Relaxed structures from a DFT study of F on O's site next to interstitial F in SiO2 (P3221)

They can include metastable forms, forms that only their symmetry keeps from distorting, and reference structures, such as a clean host or a free molecule. Many lattices were held, and may come from another functional. Learned potentials proposed many of the starting structures, and made any amorphous part.

A supercell with the defect (2 F, 47 O and 24 Si atoms), relaxed in r2SCAN:
73
Lattice="0 -8.5203 -5.416 0 8.5203 -5.416 9.8384 0 -5.416" pbc="T T T"
O 8.076 0.667 -13.857
O 6.107 -1.014 -13.436
O 8.637 3.149 -13.285
Si 7.121 0.025 -12.725
Si 9.605 4.285 -12.678
F 6.955 -3.018 -11.995
O 8.693 5.421 -11.986
O 6.282 1.16 -11.948
O 9.395 -3.084 -11.723
O 8.064 -0.754 -11.651
O 3.489 -0.526 -11.466
O 5.585 3.626 -11.419
Si 8.115 -2.297 -11.199
Si 3.864 -1.961 -10.829
Si 6.189 2.274 -10.779
Si 8.659 6.536 -10.812
O 7.589 -5.963 -10.231
O 2.786 2.287 -10.212
O 7.645 2.586 -10.154
O 5.308 -1.805 -10.14
O 2.806 -2.391 -9.695
O 0.228 1.864 -9.683
O 7.764 -2.516 -9.639
O 5.251 1.747 -9.57
O 7.641 6.069 -9.637
Si 8.593 -6.46 -9.063
Si 1.339 -2.233 -9.065
Si 6.13 6.283 -9.089
Si 6.296 -2.309 -8.967
Si 3.761 1.949 -8.983
Si 8.661 2.117 -8.988
O 0.905 -3.668 -8.478
O 5.544 4.889 -8.512
O 5.764 -3.692 -8.336
O 3.284 0.591 -8.262
O 8.163 0.734 -8.326
O 3.804 -5.405 -7.904
O 1.333 -1.122 -7.896
O 3.686 3.17 -7.929
O 6.381 -1.176 -7.835
O 8.765 3.266 -7.841
Si 4.684 4.267 -7.285
Si 0.081 -4.285 -7.242
Si 4.736 -4.281 -7.231
Si 2.243 -0.004 -7.181
Si 7.255 0.016 -7.2
O 3.773 -3.104 -6.688
O 1.287 1.147 -6.579
O 6.232 1.071 -6.555
O 3.847 5.449 -6.583
O 1.297 -7.654 -6.446
O 1.066 -5.089 -6.278
O 5.522 3.525 -6.125
O 0.764 3.673 -6.144
O 3.097 -0.652 -5.977
O 8.199 -0.578 -6.033
Si 3.706 -2.049 -5.468
Si 1.322 -6.41 -5.423
Si 6.13 2.219 -5.432
Si 1.259 2.303 -5.448
O 5.188 -1.787 -4.906
O 2.735 2.507 -4.827
O 0.293 6.74 -4.785
F 0.478 -1.422 -4.502
O 2.747 -2.646 -4.303
O 5.168 1.705 -4.239
O 0.27 1.879 -4.242
Si 3.7 1.99 -3.638
Si 1.384 -2.295 -3.531
O 0.63 -3.635 -3.083
O 3.113 0.637 -2.984
O 1.611 -1.387 -2.235
Si 2.392 -0.075 -1.73

A supercell with the defect (2 F, 47 O and 24 Si atoms), relaxed in HSE06:
73
Lattice="0 -8.5203 -5.416 0 8.5203 -5.416 9.8384 0 -5.416" pbc="T T T"
O 8.086 0.675 -13.845
O 6.123 -1.006 -13.444
O 8.647 3.155 -13.296
Si 7.134 0.024 -12.722
Si 9.611 4.282 -12.676
F 6.952 -3.011 -11.992
O 8.697 5.411 -11.984
O 6.295 1.148 -11.938
O 9.386 -3.097 -11.717
O 8.073 -0.762 -11.656
O 3.502 -0.535 -11.475
O 5.59 3.609 -11.43
Si 8.113 -2.3 -11.199
Si 3.862 -1.966 -10.827
Si 6.186 2.264 -10.779
Si 8.653 6.527 -10.817
O 7.576 -5.968 -10.218
O 2.769 2.294 -10.197
O 5.296 -1.81 -10.126
O 7.63 2.583 -10.141
O 2.791 -2.386 -9.707
O 0.215 1.862 -9.697
O 7.624 6.066 -9.656
O 7.756 -2.511 -9.644
O 5.236 1.743 -9.583
Si 8.591 -6.458 -9.063
Si 1.332 -2.228 -9.066
Si 6.126 6.293 -9.093
Si 6.295 -2.304 -8.966
Si 3.756 1.955 -8.981
Si 8.657 2.117 -8.989
O 0.91 -3.655 -8.462
O 5.541 4.905 -8.51
O 5.776 -3.682 -8.324
O 3.287 0.605 -8.251
O 8.167 0.741 -8.316
O 3.813 -5.39 -7.919
O 1.335 -1.106 -7.913
O 3.699 3.179 -7.935
O 8.774 3.271 -7.853
O 6.387 -1.167 -7.843
Si 4.693 4.269 -7.287
Si 0.082 -4.286 -7.241
Si 4.746 -4.281 -7.232
Si 2.244 -0.002 -7.184
Si 7.262 0.014 -7.201
O 3.787 -3.111 -6.679
O 1.291 1.142 -6.574
O 3.856 5.436 -6.568
O 6.244 1.061 -6.545
O 1.312 -7.662 -6.436
O 1.06 -5.1 -6.284
O 5.54 3.515 -6.146
O 0.758 3.661 -6.146
O 3.089 -0.666 -5.987
O 8.206 -0.591 -6.045
Si 3.702 -2.053 -5.468
Si 1.318 -6.414 -5.423
Si 6.129 2.214 -5.435
Si 1.251 2.296 -5.447
O 5.172 -1.774 -4.894
O 2.717 2.509 -4.816
O 0.276 6.73 -4.777
F 0.472 -1.428 -4.49
O 2.739 -2.649 -4.312
O 5.152 1.711 -4.256
O 0.255 1.87 -4.253
Si 3.695 2 -3.64
Si 1.388 -2.293 -3.528
O 0.642 -3.629 -3.067
O 3.119 0.654 -2.973
O 1.63 -1.38 -2.243
Si 2.405 -0.073 -1.729

A supercell with the defect (2 F, 47 O and 24 Si atoms), relaxed in PBEsol:
73
Lattice="0 -8.5203 -5.416 0 8.5203 -5.416 9.8384 0 -5.416" pbc="T T T"
O 8.083 0.645 -13.867
O 6.083 -1.015 -13.428
O 8.619 3.138 -13.266
Si 7.11 0.03 -12.724
Si 9.597 4.287 -12.676
F 6.954 -3.019 -12.012
O 6.264 1.185 -11.97
O 8.675 5.438 -12.002
O 9.406 -3.057 -11.74
O 8.052 -0.73 -11.624
O 3.481 -0.502 -11.452
O 5.58 3.654 -11.398
Si 8.111 -2.289 -11.199
Si 3.865 -1.952 -10.831
Si 6.195 2.287 -10.778
Si 8.661 6.547 -10.811
O 7.61 -5.962 -10.246
O 5.325 -1.789 -10.157
O 2.813 2.286 -10.232
O 7.666 2.603 -10.171
O 2.826 -2.403 -9.677
O 0.253 1.861 -9.658
O 7.776 -2.533 -9.63
O 5.278 1.739 -9.552
O 7.66 6.063 -9.617
Si 8.601 -6.468 -9.059
Si 1.342 -2.239 -9.066
Si 6.134 6.276 -9.086
Si 6.295 -2.318 -8.969
Si 3.772 1.939 -8.982
Si 8.667 2.109 -8.989
O 0.898 -3.691 -8.505
O 5.545 4.867 -8.525
O 5.754 -3.716 -8.357
O 3.292 0.565 -8.277
O 8.157 0.71 -8.35
O 3.786 -5.426 -7.881
O 1.319 -1.135 -7.88
O 3.675 3.156 -7.912
O 6.365 -1.194 -7.815
O 8.754 3.249 -7.819
Si 4.678 4.266 -7.281
Si 0.078 -4.284 -7.244
Si 4.724 -4.282 -7.231
Si 2.24 -0.005 -7.181
Si 7.245 0.016 -7.202
O 3.753 -3.091 -6.708
O 6.212 1.089 -6.579
O 1.276 1.161 -6.6
O 3.83 5.465 -6.602
O 1.272 -7.641 -6.466
O 1.078 -5.06 -6.259
O 5.513 3.547 -6.093
O 0.762 3.695 -6.128
O 3.094 -0.633 -5.955
O 8.193 -0.552 -6.015
Si 3.708 -2.046 -5.467
Si 1.331 -6.403 -5.422
Si 6.134 2.223 -5.428
Si 1.265 2.31 -5.449
O 5.207 -1.786 -4.922
O 2.756 2.517 -4.843
O 0.312 6.756 -4.804
F 0.483 -1.415 -4.511
O 2.762 -2.659 -4.29
O 5.188 1.688 -4.22
O 0.291 1.866 -4.228
Si 3.703 1.979 -3.638
Si 1.383 -2.301 -3.532
O 0.624 -3.655 -3.101
O 3.103 0.612 -3.008
O 1.591 -1.404 -2.213
Si 2.378 -0.076 -1.733

A supercell with the defect (2 F, 47 O and 24 Si atoms), relaxed in RPBE:
73
Lattice="0 -8.5203 -5.416 0 8.5203 -5.416 9.8384 0 -5.416" pbc="T T T"
O 8.092 0.627 -13.882
O 6.071 -1.015 -13.419
O 8.611 3.125 -13.253
Si 7.113 0.032 -12.724
Si 9.591 4.29 -12.68
F 6.986 -3.034 -12.011
O 6.263 1.197 -11.979
O 8.657 5.439 -12.006
O 9.434 -3.044 -11.721
O 8.063 -0.715 -11.613
O 3.472 -0.49 -11.444
O 5.588 3.671 -11.388
Si 8.127 -2.28 -11.189
Si 3.856 -1.949 -10.828
Si 6.207 2.296 -10.775
Si 8.656 6.549 -10.808
O 7.624 -5.954 -10.256
O 2.837 2.281 -10.253
O 5.327 -1.779 -10.166
O 7.686 2.617 -10.173
O 2.829 -2.409 -9.66
O 7.784 -2.525 -9.616
O 0.274 1.857 -9.647
O 7.667 6.052 -9.601
O 5.298 1.733 -9.54
Si 8.609 -6.473 -9.061
Si 1.334 -2.24 -9.066
Si 6.131 6.271 -9.082
Si 6.288 -2.32 -8.97
Si 3.779 1.926 -8.986
Si 8.677 2.102 -8.983
O 0.877 -3.7 -8.521
O 5.533 4.856 -8.525
O 5.751 -3.733 -8.374
O 8.165 0.684 -8.368
O 3.292 0.541 -8.294
O 3.781 -5.446 -7.868
O 1.294 -1.138 -7.87
O 3.653 3.141 -7.906
O 6.338 -1.198 -7.805
O 8.748 3.232 -7.791
Si 4.658 4.26 -7.276
Si 0.078 -4.284 -7.236
Si 4.721 -4.287 -7.231
Si 2.23 -0.004 -7.185
Si 7.236 0.015 -7.209
O 3.744 -3.087 -6.72
O 6.204 1.105 -6.6
O 1.265 1.173 -6.613
O 3.803 5.465 -6.604
O 1.253 -7.629 -6.487
O 1.099 -5.043 -6.252
O 5.494 3.556 -6.073
O 0.775 3.717 -6.128
O 3.096 -0.618 -5.952
O 8.181 -0.542 -6.006
Si 3.707 -2.041 -5.472
Si 1.273 2.321 -5.452
Si 1.341 -6.399 -5.427
Si 6.138 2.226 -5.428
O 5.211 -1.78 -4.928
O 2.774 2.526 -4.854
O 0.316 6.772 -4.815
F 0.494 -1.358 -4.498
O 2.757 -2.665 -4.293
O 5.204 1.669 -4.211
O 0.311 1.866 -4.217
Si 3.709 1.967 -3.64
Si 1.375 -2.294 -3.534
O 0.603 -3.656 -3.126
O 3.098 0.588 -3.028
O 1.577 -1.42 -2.193
Si 2.367 -0.078 -1.737
